Relaxed point defects in AgInS2 (I-42d)

Each is one defect in a periodic cell, named by the atoms that it adds and removes. Nearby atoms may have rearranged, and its site needn't be the most stable one. Unless it was free, the lattice is the bulk crystal's, which may come from another functional.

One S vacancy (Ag16In16S31), relaxed in HSE06+D3(BJ):
63
Lattice="-11.661 0 0 -11.661 -11.661 0 5.8305 5.8305 11.1686" pbc="T T T"
In -14.511 -8.786 0.02
Ag -11.716 -5.867 0
In -14.506 -2.857 0.022
In -8.776 -2.891 0.029
Ag -5.883 -0.013 0.039
Ag -17.494 -5.889 0.055
In -9.066 -8.956 0.209
Ag -22.786 -11.2 0.388
S -7.496 -7.377 1.335
S -1.404 -1.309 1.307
S -15.959 -10.203 1.396
S -15.9 -4.373 1.396
S -10.176 -4.373 1.396
S -13.065 -7.437 1.485
S -7.496 -1.369 1.458
Ag -11.125 -9.207 2.404
In -9.066 0.21 2.583
Ag -5.833 -2.857 2.738
Ag -17.544 -8.733 2.754
In -14.506 -5.889 2.77
In -8.776 -5.854 2.763
Ag -11.716 -2.879 2.792
In -2.85 0.04 2.773
S -10.276 -7.303 4.071
S -7.306 -4.445 4.135
S -7.423 1.387 4.076
S -1.277 1.451 4.056
S -16.03 -7.241 4.152
S -13.111 -4.461 4.198
S -10.217 -1.33 4.155
S -4.35 -1.323 4.163
In -5.83 -5.828 5.533
Ag -8.83 -2.956 5.55
In -5.928 0.034 5.499
Ag -2.865 2.834 5.504
Ag -8.767 -8.713 5.575
In -11.664 -5.901 5.572
Ag -2.912 -2.885 5.573
In -0.004 0.005 5.61
S -4.443 -4.381 6.948
S -7.241 -1.486 6.936
S -4.505 1.482 6.938
S -13.069 -7.33 6.991
S -18.899 -7.246 6.969
S -10.336 -4.397 7.023
S -13.071 -1.429 7.024
S 1.387 1.466 7.013
Ag -14.597 -5.863 8.386
In -5.834 -2.92 8.35
Ag -8.743 -0.03 8.388
Ag -3 0.04 8.411
In 0.001 2.913 8.428
In -5.833 2.985 8.389
Ag -8.695 -5.749 8.457
In -11.759 -2.95 8.461
S -10.18 -1.592 9.798
S -4.387 -1.586 9.806
S -7.28 1.545 9.763
S -1.476 1.53 9.826
S 1.461 4.326 9.809
S -7.107 -4.367 9.905
S -13.254 -4.302 9.884
S -4.446 4.388 9.89
